Relaxed surfaces of CsN16Sc16 (P-42m)

Miller indices refer to the conventional cell with roughly a = 4.5 Å, c = 21.7 Å. A slab's termination, or an adsorbate's site, needn't be the most stable one. Unless it was free, the lattice is the bulk crystal's, which may come from another functional.

A (001) slab (2 Cs, 32 N and 32 Sc atoms), relaxed in r2SCAN:
66
Lattice="6.3249 0 0 0 6.3249 0 0 0 38.5675" pbc="T T F"
Cs 0 0 8.214
N 1.569 0 11.367
N 4.756 0 11.367
Sc 3.162 1.586 11.447
N 1.581 3.162 11.427
N 4.744 3.162 11.427
Sc 3.162 4.739 11.447
Sc 0 1.595 11.506
Sc 0 4.729 11.506
N 0 1.58 13.633
N 3.162 1.576 13.617
N 0 4.745 13.633
N 3.162 4.749 13.617
Sc 1.587 0 13.666
Sc 4.738 0 13.666
Sc 1.589 3.162 13.668
Sc 4.736 3.162 13.668
N 1.582 0 15.889
N 4.743 0 15.889
Sc 0 1.581 15.918
Sc 3.162 1.581 15.921
N 1.583 3.162 15.893
N 4.742 3.162 15.893
Sc 0 4.744 15.918
Sc 3.162 4.744 15.921
Sc 1.581 0 18.163
Sc 4.744 0 18.163
N 0 1.581 18.153
N 3.162 1.581 18.152
Sc 1.581 3.162 18.162
Sc 4.744 3.162 18.162
N 0 4.744 18.153
N 3.162 4.744 18.152
N 1.582 0 20.415
N 4.743 0 20.415
Sc 0 1.582 20.405
Sc 3.162 1.582 20.405
N 1.582 3.162 20.415
N 4.743 3.162 20.415
Sc 0 4.743 20.405
Sc 3.162 4.743 20.405
Sc 1.582 0 22.647
Sc 4.743 0 22.647
Sc 1.581 3.162 22.649
Sc 4.744 3.162 22.649
N 0 1.58 22.675
N 3.162 1.581 22.679
N 0 4.745 22.675
N 3.162 4.744 22.679
Sc 0 1.573 24.899
Sc 3.162 1.575 24.902
N 1.583 3.162 24.935
N 4.742 3.162 24.935
Sc 3.162 4.75 24.902
Sc 0 4.752 24.899
N 1.587 0 24.95
N 4.738 0 24.95
Sc 1.576 0 27.121
Sc 4.748 0 27.121
N 0 1.581 27.14
Sc 1.567 3.162 27.062
Sc 4.758 3.162 27.062
N 0 4.744 27.14
N 3.162 1.594 27.201
N 3.162 4.731 27.201
Cs 3.162 3.162 30.354

A (102) slab (3 Cs, 48 N and 48 Sc atoms), relaxed in r2SCAN with the first 58 atoms held:
99
Lattice="4.4724 0 0 0 23.9226 0 0 0 32.6841" pbc="T T F"
N 1.118 7.985 12.807
Sc 3.354 7.998 12.813
N 3.351 2.946 13.191
Sc 1.118 3.003 13.21
N 1.121 15.122 13.277
Sc 3.355 15.067 13.251
Sc 1.118 10.072 13.649
N 3.354 10.085 13.654
N 1.117 5.049 14.034
Sc 3.355 5.086 14.05
Sc 1.124 17.096 14.076
N 3.363 17.214 14.108
Cs 0 20.578 14.268
N 3.363 0.02 14.428
Sc 1.124 0.138 14.46
Sc 3.355 12.147 14.486
N 1.117 12.185 14.502
N 3.354 7.149 14.882
Sc 1.118 7.161 14.887
N 1.121 2.112 15.259
Sc 3.355 2.166 15.285
Sc 1.118 14.231 15.326
N 3.351 14.288 15.345
N 1.118 9.249 15.729
Sc 3.354 9.236 15.723
Sc 1.118 4.25 16.124
N 3.355 4.212 16.11
Sc 3.349 16.264 16.139
N 1.109 16.372 16.198
N 1.109 23.112 16.486
Sc 3.349 23.22 16.545
Sc 1.118 11.312 16.56
N 3.355 11.35 16.574
N 1.118 6.313 16.955
Sc 3.354 6.325 16.961
N 3.351 1.273 17.339
Sc 1.118 1.331 17.358
N 1.121 13.449 17.425
Sc 3.355 13.395 17.399
Sc 1.118 8.4 17.797
N 3.354 8.413 17.802
N 1.117 3.376 18.182
Sc 3.355 3.414 18.198
Sc 1.124 15.424 18.224
N 3.363 15.542 18.256
Cs 0 18.906 18.416
Sc 3.355 10.475 18.634
N 3.363 22.27 18.576
Sc 1.124 22.388 18.608
N 1.117 10.513 18.65
Sc 1.118 5.489 19.035
N 3.354 5.476 19.03
N 1.121 0.44 19.407
Sc 3.355 0.494 19.433
Sc 1.118 12.558 19.474
N 3.351 12.616 19.493
N 1.118 7.576 19.877
Sc 3.354 7.564 19.871
N 1.118 2.671 8.362
Sc 3.353 2.713 8.392
Sc 1.117 4.694 9.116
N 3.353 4.669 9.108
Cs 3.256 22.535 9.159
N 1.118 6.769 9.925
Sc 3.354 6.767 9.951
N 3.352 1.737 10.275
Sc 1.116 1.836 10.332
Sc 1.118 8.822 10.785
N 3.355 8.84 10.769
N 1.116 3.836 11.132
Sc 3.353 3.869 11.174
N 1.119 10.929 11.614
Sc 3.354 10.892 11.623
Sc 1.117 5.931 11.981
N 3.354 5.919 11.951
N 1.119 0.916 12.375
Sc 3.355 0.954 12.403
Sc 1.118 12.962 12.457
N 3.357 13.024 12.451
N 3.357 2.531 20.23
Sc 1.118 2.602 20.229
N 1.118 14.65 20.296
Sc 3.356 14.608 20.306
Sc 1.118 9.637 20.709
N 3.354 9.633 20.725
N 1.119 4.625 21.064
Sc 3.354 4.673 21.065
N 1.118 11.719 21.54
Sc 3.354 11.704 21.516
Sc 1.118 6.746 21.903
N 3.355 6.711 21.909
Sc 1.118 13.75 22.365
N 3.355 13.757 22.373
N 1.118 8.78 22.748
Sc 3.354 8.804 22.737
Sc 1.118 10.878 23.57
N 3.354 10.881 23.572
N 1.118 12.873 24.299
Sc 3.354 12.865 24.282

A (203) slab (5 Cs, 80 N and 80 Sc atoms), relaxed in r2SCAN with the first 104 atoms held:
165
Lattice="4.4724 0 0 0 46.359 0 0 0 31.6798" pbc="T T F"
N 1.109 1.428 12.471
Sc 3.349 1.541 12.52
N 3.363 24.603 12.487
Sc 1.124 24.723 12.509
Cs 0 21.238 12.629
Sc 1.124 17.752 12.749
N 3.363 17.873 12.771
Sc 1.118 10.719 12.953
N 3.354 10.732 12.957
N 1.118 33.911 12.957
Sc 3.354 33.898 12.953
Sc 1.118 3.638 13.148
N 3.351 3.58 13.134
N 1.121 26.761 13.128
Sc 3.355 26.818 13.149
N 1.117 12.899 13.613
Sc 3.355 12.861 13.601
Sc 1.118 36.04 13.6
N 3.355 36.08 13.611
N 1.117 5.75 13.785
Sc 3.355 5.789 13.798
N 3.355 28.928 13.788
Sc 1.118 28.968 13.799
Sc 1.118 15.011 14.251
N 3.351 15.069 14.265
N 1.121 38.247 14.271
Sc 3.355 38.19 14.25
Sc 1.118 7.93 14.446
N 3.354 7.917 14.442
N 1.118 31.097 14.442
Sc 3.354 31.11 14.446
N 3.363 0.776 14.628
Sc 1.124 0.897 14.649
N 1.109 23.961 14.611
Sc 3.349 24.073 14.661
Cs 0 43.77 14.77
Sc 3.349 17.108 14.879
N 1.109 17.221 14.928
Sc 1.124 40.285 14.89
N 3.363 40.405 14.911
N 1.118 10.085 15.098
Sc 3.354 10.072 15.093
Sc 1.118 33.251 15.093
N 3.354 33.264 15.097
N 1.121 2.934 15.268
Sc 3.355 2.991 15.289
N 3.351 26.112 15.275
Sc 1.118 26.171 15.288
Sc 1.118 12.213 15.741
Sc 3.355 35.393 15.741
N 3.355 12.253 15.752
N 1.117 35.432 15.754
Sc 1.118 5.141 15.939
N 3.355 5.102 15.928
N 1.117 28.282 15.926
Sc 3.355 28.321 15.939
N 1.121 14.42 16.412
Sc 3.355 14.364 16.391
Sc 1.118 37.543 16.392
N 3.351 37.602 16.405
N 1.118 7.27 16.582
Sc 3.354 7.283 16.586
N 3.354 30.449 16.583
Sc 1.118 30.463 16.587
N 1.109 0.134 16.752
Sc 3.349 0.246 16.801
N 3.363 23.308 16.768
Sc 1.124 23.429 16.79
Cs 0 19.943 16.91
Sc 1.124 16.458 17.03
Sc 3.349 39.641 17.019
N 3.363 16.579 17.052
N 1.109 39.753 17.068
Sc 1.118 9.424 17.234
N 3.354 9.438 17.238
N 1.118 32.617 17.238
Sc 3.354 32.604 17.234
Sc 1.118 2.344 17.429
N 3.351 2.285 17.415
N 1.121 25.467 17.409
Sc 3.355 25.523 17.43
N 1.117 11.605 17.894
Sc 3.355 11.566 17.882
Sc 1.118 34.746 17.881
N 3.355 34.785 17.892
N 1.117 4.455 18.066
Sc 3.355 4.494 18.079
N 3.355 27.634 18.069
Sc 1.118 27.674 18.08
Sc 1.118 13.716 18.532
N 3.351 13.775 18.546
Sc 3.355 36.896 18.531
N 1.121 36.953 18.552
Sc 1.118 6.636 18.727
N 3.354 6.623 18.723
N 1.118 29.802 18.723
Sc 3.354 29.815 18.727
N 3.363 45.841 18.909
Sc 1.124 45.961 18.93
Cs 0 42.476 19.051
Sc 3.349 15.814 19.16
N 1.109 15.926 19.209
Sc 1.124 38.99 19.171
N 3.363 39.111 19.192
N 1.114 2.886 8.344
Sc 3.349 2.927 8.371
N 3.351 4.94 8.913
Sc 1.114 4.965 8.918
N 1.116 7.103 9.54
Sc 3.352 7.106 9.566
Cs 3.216 45.251 9.633
Sc 1.117 9.228 10.206
N 3.354 9.246 10.189
N 3.347 2.13 10.333
Sc 1.111 2.223 10.378
N 1.118 25.376 10.485
Sc 3.359 25.394 10.508
N 1.119 11.406 10.848
Sc 3.354 11.36 10.859
N 1.114 4.286 11.007
Sc 3.351 4.326 11.039
N 3.356 27.423 11.047
Sc 1.12 27.453 11.046
Sc 1.119 13.493 11.508
N 3.357 13.562 11.501
N 3.352 6.438 11.634
Sc 1.116 6.454 11.66
N 1.119 29.599 11.688
Sc 3.355 29.606 11.712
Sc 3.356 15.664 12.14
N 1.125 15.747 12.15
N 1.117 8.592 12.283
Sc 3.354 8.589 12.31
N 3.355 31.747 12.329
Sc 1.118 31.738 12.351
Sc 1.118 31.975 19.33
N 1.117 8.758 19.391
Sc 3.354 8.77 19.374
N 3.355 31.967 19.351
N 1.125 1.605 19.528
Sc 3.356 1.692 19.54
Sc 1.117 10.911 20.026
N 3.353 10.906 20.038
N 1.118 34.114 19.991
Sc 3.355 34.107 19.969
N 3.357 3.788 20.176
Sc 1.118 3.863 20.174
Sc 3.352 13.045 20.647
Sc 1.12 36.261 20.635
N 3.355 36.29 20.632
N 1.116 13.061 20.659
N 1.119 5.941 20.828
Sc 3.354 5.998 20.823
N 1.117 38.336 21.195
Sc 3.359 38.32 21.172
Sc 1.114 15.167 21.308
N 3.35 15.153 21.316
Sc 1.118 8.134 21.476
N 3.354 8.099 21.485
N 1.117 10.238 22.128
Sc 3.353 10.262 22.117
Sc 1.116 12.405 22.762
N 3.352 12.402 22.763
Sc 3.351 14.444 23.294
N 1.115 14.451 23.316
